Relaxed structures: Fd-3m ZnGa2O4(111) on P3121 GeO2(10-10)

2 cells of ZnGa2O4(111) on 2 of GeO2(10-10), with [1-10] along [0001]; the film is strained by −3.3% and −4.0% in the plane and +2.5% along its normal. The learned potential PET-MAD placed the film on the substrate, for up to three pairs of terminations. DFT then relaxed up to 6 Å on each side of the interface, with the rest of the substrate held and the rest of the film rigid, and the same atoms of each slab alone.

The interface (32 Ga, 30 Ge, 124 O and 16 Zn atoms), relaxed in r2SCAN+rVV10:
202
Lattice="0 5.6507 0 -9.855 0 0 0 0 53.76" pbc="T T F"
O -6.414 0.476 7.191
O -1.487 0.476 7.191
O -5.864 3.279 7.157
O -0.936 3.279 7.157
Ge -5.712 1.817 8.094
Ge -0.784 1.817 8.094
Ge -6.486 4.616 8.08
Ge -1.559 4.616 8.08
O -8.991 1.375 8.443
O -4.063 1.375 8.443
O -8.134 4.321 8.572
O -3.207 4.321 8.572
Ge -8.94 5.577 9.458
Ge -4.013 5.577 9.458
O -6.394 2.227 9.633
O -1.467 2.227 9.633
O -5.634 4.967 9.613
O -0.706 4.967 9.613
O -8.238 0.401 10.963
O -3.311 0.401 10.963
Ge -7.2 1.804 11.115
Ge -2.273 1.804 11.115
O -8.148 3.222 11.462
O -3.22 3.222 11.462
O -6.095 1.395 12.417
O -1.168 1.395 12.417
O -5.486 4.255 12.769
O -0.559 4.255 12.769
Ge -8.755 3.767 13.003
Ge -3.827 3.767 13.003
Ge -6.291 0 13.459
Ge -1.364 0 13.459
O -7.95 5.162 13.694
O -3.022 5.162 13.694
O -8.559 2.372 14.046
O -3.632 2.372 14.046
O -5.665 0.488 15.013
O -0.737 0.488 15.013
Ge -9.591 1.884 15.365
Ge -4.664 1.884 15.365
O -5.665 3.279 15.716
O -0.737 3.279 15.716
O -8.559 1.395 16.684
O -3.632 1.395 16.684
O -7.95 4.255 17.036
O -3.022 4.255 17.036
Ge -6.291 3.767 17.27
Ge -1.364 3.767 17.27
Ge -8.755 0 17.727
Ge -3.827 0 17.727
O -5.486 5.162 17.961
O -0.559 5.162 17.961
O -6.095 2.372 18.313
O -1.168 2.372 18.313
O -8.129 0.488 19.28
O -3.201 0.488 19.28
Ge -7.128 1.884 19.632
Ge -2.2 1.884 19.632
O -8.129 3.279 19.984
O -3.201 3.279 19.984
O -6.095 1.395 20.951
O -1.168 1.395 20.951
O -5.486 4.255 21.303
O -0.559 4.255 21.303
Ge -8.755 3.767 21.537
Ge -3.827 3.767 21.537
Ge -6.277 0.001 21.98
Ge -1.364 5.649 21.99
O -7.945 5.174 22.225
O -3.033 5.202 22.176
O -3.589 2.419 22.684
O -8.7 2.476 22.741
O -5.646 0.485 23.516
O -0.789 0.796 23.528
O -5.79 3.32 23.798
O -0.811 3.989 23.791
Ge -4.715 1.907 23.956
Ge -9.848 2.434 24.156
Ge -9.844 5.266 24.759
O -8.502 4.063 25.035
Ge -6.736 3.818 25.145
O -8.925 1.153 25.227
O -4.02 1.419 25.501
O -3.668 4.294 25.65
O -1.24 2.447 25.699
O -6.154 5.223 26.072
O -6.714 2.432 26.17
O -1.054 5.19 26.16
Ge -2.168 3.799 26.369
Ge -4.411 0.014 26.594
Ga -8.122 1.534 26.99
Zn -1.529 1.211 27.241
O -2.961 0.093 27.813
Zn -6.729 4.21 27.81
O -2.493 3.029 28.006
O -7.603 0.177 28.236
O -9.752 1.449 28.171
O -4.909 4.319 28.226
O -5.093 1.337 28.261
O -0.13 4.233 28.438
O -7.61 2.737 28.464
Ga -4.204 2.814 29.136
Ga -9.178 0.005 29.379
Ga -4.197 0.008 29.408
Ga -1.698 4.142 29.435
Ga -6.676 1.399 29.475
Ga -9.181 2.821 29.473
O -3.345 4.214 30.335
O -8.342 1.373 30.499
O -3.5 1.46 30.459
O -5.719 2.729 30.53
O -5.75 0.12 30.617
O -8.459 4.262 30.632
O -0.909 5.536 30.567
O -0.868 2.914 30.651
Zn -1.785 1.39 31.338
Zn -6.671 4.22 31.316
Ga -5 1.464 31.837
Ga -0.083 4.273 31.872
Zn -8.295 1.439 32.418
Zn -3.363 4.262 32.354
O -4.264 0.145 33.135
O -6.514 1.445 33.129
O -4.267 2.74 33.134
O -9.192 2.971 33.135
O -1.587 4.27 33.129
O -9.195 5.565 33.134
O -1.734 1.444 33.257
O -6.661 4.269 33.257
Ga -5.838 0.031 34.314
Ga -0.907 0.032 34.315
Ga -3.372 1.443 34.314
Ga -5.835 2.857 34.315
Ga -0.91 2.856 34.314
Ga -8.3 4.268 34.314
O -5.01 1.442 35.371
O -0.083 4.267 35.371
O -2.477 0.146 35.494
O -0.23 1.444 35.498
O -2.48 2.741 35.493
O -7.404 2.972 35.494
O -5.157 4.269 35.498
O -7.407 5.567 35.493
Zn -8.306 1.444 36.233
Zn -3.379 4.269 36.233
Ga -1.73 1.443 36.777
Ga -6.658 4.269 36.777
Zn -5.008 1.443 37.321
Zn -0.081 4.269 37.321
O -0.98 0.145 38.062
O -3.229 1.445 38.056
O -0.982 2.74 38.06
O -5.907 2.971 38.062
O -8.157 4.27 38.056
O -5.91 5.565 38.06
O -8.304 1.444 38.183
O -3.376 4.269 38.183
Ga -7.477 0.032 39.241
Ga -2.553 0.031 39.24
Ga -0.087 1.443 39.24
Ga -7.48 2.856 39.24
Ga -2.55 2.857 39.241
Ga -5.015 4.268 39.24
O -1.725 1.442 40.297
O -6.653 4.267 40.297
O -9.047 0.146 40.42
O -6.8 1.444 40.425
O -9.05 2.741 40.419
O -4.119 2.972 40.42
O -1.872 4.269 40.425
O -4.122 5.567 40.419
Zn -5.016 1.444 41.22
Zn -0.101 4.269 41.186
Ga -8.281 1.445 41.701
Ga -3.401 4.27 41.726
Zn -1.768 1.445 42.211
Zn -6.618 4.271 42.244
O -7.57 0.132 42.96
O -9.847 1.444 42.967
O -7.57 2.756 42.958
O -2.609 2.963 42.965
O -4.87 4.268 42.981
O -2.61 5.575 42.964
O -5.043 1.443 43.132
O -0.101 4.271 43.206
Ga -9.087 0.072 44.134
Ga -9.085 2.818 44.132
Ga -1.816 4.269 44.118
Ga -4.239 0.029 44.272
Ga -6.654 1.443 44.271
Ga -4.239 2.858 44.272
O -8.355 1.445 45.179
O -3.332 4.27 45.193
O -5.808 0.147 45.317
O -3.55 1.443 45.302
O -5.808 2.735 45.318
O -0.822 2.962 45.441
O -0.82 5.575 45.448
O -8.433 4.269 45.451
Zn -1.842 1.443 45.69
Zn -6.579 4.266 45.789
Ga -0.086 4.266 46.478

The strained slab of Fd-3m ZnGa2O4(111) alone (32 Ga, 64 O and 16 Zn atoms), relaxed in r2SCAN+rVV10:
112
Lattice="0 5.6507 0 -9.855 0 0 0 0 33.6" pbc="T T F"
Ga -8.328 1.341 7.097
Zn -1.835 1.341 7.802
Zn -6.572 4.166 7.872
O -7.59 0.033 8.127
O -9.842 1.341 8.117
O -7.59 2.649 8.127
O -2.615 2.87 8.272
O -4.863 4.167 8.278
O -2.616 5.463 8.271
O -5.079 1.341 8.379
O -0.075 4.166 8.393
Ga -4.192 2.754 9.331
Ga -1.761 4.167 9.339
Ga -4.193 5.579 9.331
Ga -9.184 2.796 9.442
Ga -9.184 5.537 9.442
Ga -6.605 1.341 9.457
O -8.318 1.341 10.367
O -3.377 4.167 10.454
O -5.806 0.037 10.61
O -3.549 1.341 10.598
O -5.806 2.646 10.609
O -0.85 2.854 10.614
O -8.427 4.167 10.604
O -0.85 5.48 10.613
Zn -1.799 1.341 11.345
Zn -6.652 4.167 11.372
Ga -5.019 1.342 11.867
Ga -0.133 4.167 11.886
Zn -8.316 1.342 12.404
Zn -3.399 4.168 12.379
O -4.294 0.045 13.159
O -6.543 1.345 13.153
O -4.296 2.64 13.157
O -9.221 2.871 13.159
O -1.616 4.17 13.153
O -9.224 5.465 13.157
O -1.763 1.344 13.28
O -6.69 4.169 13.28
Ga -3.401 1.343 14.337
Ga -5.864 2.757 14.338
Ga -0.939 2.756 14.337
Ga -8.329 4.168 14.337
Ga -5.867 5.582 14.337
Ga -0.936 5.582 14.338
O -5.039 1.342 15.394
O -0.112 4.168 15.394
O -2.506 0.047 15.517
O -0.259 1.344 15.522
O -2.509 2.641 15.516
O -7.433 2.872 15.517
O -5.186 4.169 15.522
O -7.437 5.467 15.516
Zn -8.335 1.344 16.257
Zn -3.408 4.17 16.257
Ga -1.759 1.343 16.8
Ga -6.687 4.169 16.8
Zn -5.037 1.343 17.344
Zn -0.11 4.169 17.344
O -1.009 0.045 18.085
O -3.258 1.345 18.079
O -1.011 2.64 18.084
O -5.936 2.871 18.085
O -8.186 4.17 18.079
O -5.939 5.465 18.084
O -8.333 1.344 18.207
O -3.405 4.169 18.207
Ga -0.116 1.343 19.263
Ga -7.509 2.756 19.263
Ga -2.579 2.757 19.264
Ga -5.044 4.168 19.263
Ga -7.506 5.582 19.264
Ga -2.582 5.582 19.263
O -1.754 1.342 20.321
O -6.682 4.168 20.321
O -9.076 0.047 20.444
O -6.829 1.344 20.448
O -9.079 2.641 20.442
O -4.148 2.872 20.444
O -1.901 4.169 20.448
O -4.152 5.467 20.442
Zn -5.045 1.344 21.244
Zn -0.13 4.17 21.21
Ga -8.31 1.345 21.724
Ga -3.43 4.17 21.749
Zn -1.797 1.345 22.234
Zn -6.647 4.171 22.268
O -7.599 0.033 22.983
O -0.022 1.345 22.991
O -7.599 2.656 22.982
O -2.639 2.863 22.988
O -4.899 4.168 23.005
O -2.639 5.476 22.987
O -5.072 1.343 23.156
O -0.13 4.172 23.229
Ga -1.845 4.17 24.142
Ga -9.114 2.719 24.155
Ga -9.116 5.623 24.157
Ga -6.683 1.343 24.294
Ga -4.268 2.758 24.295
Ga -4.268 5.58 24.296
O -8.384 1.345 25.203
O -3.361 4.17 25.217
O -5.838 0.047 25.341
O -3.579 1.343 25.325
O -5.837 2.635 25.341
O -0.851 2.862 25.465
O -8.462 4.17 25.475
O -0.849 5.475 25.471
Zn -1.871 1.343 25.713
Zn -6.608 4.166 25.813
Ga -0.116 4.167 26.502

The interface (32 Ga, 30 Ge, 124 O and 16 Zn atoms), relaxed in r2SCAN+rVV10:
202
Lattice="0 5.6507 0 -9.855 0 0 0 0 53.76" pbc="T T F"
O -8.572 1.756 6.798
O -3.645 1.756 6.798
O -7.975 4.441 7.202
O -3.048 4.441 7.202
Ge -8.735 0.377 7.679
Ge -3.807 0.377 7.679
Ge -6.495 4.082 7.939
Ge -1.567 4.082 7.939
O -5.455 5.41 8.052
O -0.527 5.41 8.052
O -6.064 2.586 8.632
O -1.136 2.586 8.632
O -8.028 0.457 9.355
O -3.101 0.457 9.355
Ge -7.145 1.862 9.849
Ge -2.217 1.862 9.849
O -8.128 3.269 10.214
O -3.201 3.269 10.214
O -6.102 1.383 11.16
O -1.175 1.383 11.16
O -5.481 4.265 11.517
O -0.553 4.265 11.517
Ge -8.756 3.767 11.765
Ge -3.828 3.767 11.765
Ge -6.291 0 12.215
Ge -1.364 0 12.215
O -7.95 5.162 12.449
O -3.022 5.162 12.449
O -8.559 2.372 12.801
O -3.632 2.372 12.801
O -5.665 0.488 13.769
O -0.737 0.488 13.769
Ge -9.591 1.884 14.12
Ge -4.664 1.884 14.12
O -5.665 3.279 14.472
O -0.737 3.279 14.472
O -8.559 1.395 15.44
O -3.632 1.395 15.44
O -7.95 4.255 15.791
O -3.022 4.255 15.791
Ge -6.291 3.767 16.026
Ge -1.364 3.767 16.026
Ge -8.755 0 16.482
Ge -3.827 0 16.482
O -5.486 5.162 16.717
O -0.559 5.162 16.717
O -6.095 2.372 17.068
O -1.168 2.372 17.068
O -8.129 0.488 18.036
O -3.201 0.488 18.036
Ge -7.128 1.884 18.388
Ge -2.2 1.884 18.388
O -8.129 3.279 18.739
O -3.201 3.279 18.739
O -6.095 1.395 19.707
O -1.168 1.395 19.707
O -5.486 4.255 20.059
O -0.559 4.255 20.059
Ge -8.755 3.767 20.293
Ge -3.827 3.767 20.293
Ge -6.291 0 20.75
Ge -1.364 0 20.75
O -7.95 5.162 20.984
O -3.022 5.162 20.984
O -8.559 2.372 21.336
O -3.632 2.372 21.336
O -5.602 0.421 22.269
O -0.691 0.489 22.287
Ge -4.561 1.767 22.688
Ge -9.586 1.903 22.671
O -5.626 3.122 22.998
O -0.709 3.166 23.351
O -8.484 1.342 23.907
O -3.597 1.39 24.048
O -7.878 4.14 24.031
O -2.749 4.622 24.259
Ge -6.216 3.743 24.484
Ge -8.629 5.507 24.75
Ge -1.397 3.744 24.861
O -5.582 5.299 24.908
Ge -3.855 5.633 25.221
O -0.291 5.033 25.507
O -6.127 2.567 25.817
O -1.667 2.676 26.227
O -7.855 0.274 26.33
O -8.747 2.981 26.533
O -3.979 4.129 26.505
O -3.863 1.044 26.614
Ge -7.388 1.949 26.839
Ge -3.338 2.603 27.202
Ga -8.791 4.609 27.538
Zn -0.496 1.999 27.832
Zn -5.282 4.709 27.919
O -9.486 0.4 28.579
O -7.095 1.869 28.598
O -2.283 1.983 28.627
O -7.2 4.662 28.632
O -4.502 3.073 28.672
O -9.535 3.441 28.872
O -2.162 4.707 28.871
O -4.691 0.414 29.019
Ga -7.898 0.489 29.84
Ga -3.007 0.472 29.781
Ga -5.372 1.862 29.884
Ga -7.913 3.361 29.93
Ga -0.578 4.779 29.911
Ga -2.946 3.342 29.965
O -3.751 1.914 30.943
O -8.725 4.798 30.922
O -1.412 0.441 31.033
O -8.567 1.919 30.998
O -6.312 3.196 30.971
O -6.392 0.633 31.056
O -1.375 3.471 31.13
O -3.644 4.725 31.136
Zn -0.492 1.927 31.803
Zn -5.429 4.761 31.775
Ga -7.07 1.927 32.34
Ga -2.153 4.785 32.35
Zn -3.776 1.95 32.882
Zn -8.726 4.776 32.889
O -2.887 0.419 33.615
O -7.817 0.65 33.617
O -5.567 1.95 33.611
O -7.815 3.245 33.615
O -2.89 3.475 33.617
O -0.64 4.775 33.611
O -0.493 1.949 33.739
O -5.42 4.774 33.739
Ga -6.244 0.536 34.795
Ga -1.32 0.536 34.796
Ga -8.71 1.948 34.795
Ga -6.247 3.362 34.796
Ga -1.316 3.361 34.795
Ga -3.782 4.773 34.795
O -7.072 1.947 35.852
O -2.144 4.772 35.852
O -4.674 0.421 35.974
O -9.605 0.651 35.975
O -1.997 1.949 35.98
O -9.602 3.246 35.974
O -4.677 3.477 35.975
O -6.924 4.774 35.98
Zn -3.775 1.949 36.715
Zn -8.703 4.774 36.715
Ga -0.497 1.948 37.259
Ga -5.424 4.774 37.259
Zn -7.074 1.948 37.802
Zn -2.146 4.773 37.802
O -6.172 0.419 38.542
O -1.247 0.65 38.543
O -8.852 1.95 38.537
O -1.245 3.245 38.542
O -6.175 3.475 38.543
O -3.925 4.775 38.537
O -3.778 1.949 38.665
O -8.705 4.774 38.665
Ga -9.529 0.536 39.722
Ga -4.605 0.536 39.722
Ga -2.139 1.948 39.721
Ga -9.532 3.362 39.722
Ga -4.601 3.361 39.722
Ga -7.067 4.773 39.721
O -0.502 1.947 40.779
O -5.429 4.772 40.779
O -7.959 0.421 40.901
O -3.035 0.651 40.902
O -5.282 1.949 40.906
O -3.032 3.246 40.901
O -7.962 3.477 40.902
O -0.354 4.774 40.906
Zn -7.053 1.949 41.668
Zn -2.138 4.774 41.702
Ga -3.753 1.95 42.207
Ga -8.728 4.775 42.183
Zn -0.536 1.95 42.726
Zn -5.386 4.775 42.692
O -9.44 0.436 43.44
O -4.545 0.643 43.447
O -4.544 3.255 43.446
O -9.44 3.463 43.441
O -7.162 4.775 43.449
O -2.284 1.947 43.463
O -2.111 4.773 43.614
O -7.053 1.951 43.687
Ga -7.924 0.498 44.613
Ga -5.338 1.949 44.6
Ga -7.922 3.402 44.615
Ga -2.915 0.537 44.753
Ga -2.915 3.359 44.754
Ga -0.5 4.773 44.752
O -3.822 1.949 45.675
O -8.655 4.775 45.661
O -1.347 0.414 45.799
O -1.346 3.477 45.799
O -3.604 4.773 45.783
O -6.332 0.641 45.923
O -8.576 1.949 45.933
O -6.334 3.254 45.929
Zn -5.312 4.773 46.171
Zn -0.575 1.945 46.271
Ga -7.068 1.946 46.96
